Relaxed point defects in HfZnN2 (Pna21)

Each is one defect in a periodic cell, named by the atoms that it adds and removes. Nearby atoms may have rearranged, and its site needn't be the most stable one. Unless it was free, the lattice is the bulk crystal's, which may come from another functional.

One interstitial He atom (HeHf16N32Zn16), relaxed in r2SCAN with the lattice free:
65
Lattice="5.9765 6.793 5.2921 5.9704 -6.7954 -5.2822 5.9677 6.7959 -5.2859" pbc="T T T"
N 12.422 0.824 -8.544
Zn 11.443 2.551 -7.949
N 8.471 -2.554 -5.924
N 8.503 0.858 -5.889
N 11.484 2.537 -5.896
N 8.454 4.185 -5.927
N 14.452 4.219 -5.878
N 11.462 5.975 -5.904
Hf 6.535 -5.936 -5.318
Zn 6.474 -2.55 -5.3
Zn 9.458 -0.846 -5.301
Hf 6.53 0.857 -5.318
Hf 12.501 0.86 -5.314
Hf 9.515 2.532 -5.313
Zn 6.458 4.244 -5.305
Zn 12.433 4.251 -5.304
Zn 9.398 5.874 -5.342
Zn 15.436 5.95 -5.3
He 10.421 7.661 -4.408
N 6.427 -2.533 -3.251
N 6.448 0.824 -3.262
N 12.421 0.82 -3.259
N 9.435 2.576 -3.255
N 6.432 4.262 -3.257
N 12.4 4.252 -3.25
N 9.414 5.916 -3.253
N 15.399 5.938 -3.253
N 15.415 9.36 -3.265
N 9.418 -0.857 -3.249
N 12.444 7.602 -3.238
Hf 8.393 -2.524 -2.651
Hf 5.411 -0.855 -2.671
Zn 8.457 0.848 -2.665
Zn 11.446 2.545 -2.659
Zn 5.476 2.553 -2.661
Hf 8.397 4.25 -2.658
Hf 14.374 4.263 -2.687
Hf 5.417 5.939 -2.675
Hf 11.391 5.919 -2.652
Zn 8.448 7.644 -2.655
Zn 14.434 7.638 -2.652
Zn 11.448 9.353 -2.644
N 2.532 0.865 -0.613
N 8.504 0.857 -0.612
N 5.519 2.546 -0.614
N 11.497 2.535 -0.608
N 8.487 4.214 -0.6
N 5.497 5.976 -0.617
N 11.468 5.968 -0.601
N 8.503 7.653 -0.608
N 11.485 9.327 -0.602
N 11.473 12.768 -0.619
Hf 6.545 0.86 -0.027
Hf 9.527 2.531 -0.032
Hf 3.534 2.575 -0.049
Zn 6.47 4.247 -0.022
Zn 9.458 5.946 -0.009
Hf 9.517 9.33 -0.024
N 3.451 2.608 2.026
N 6.429 4.255 2.029
N 9.414 5.931 2.043
N 9.44 9.37 2.034
Hf 8.402 4.241 2.594
Hf 5.418 5.936 2.61
Zn 8.459 7.643 2.631
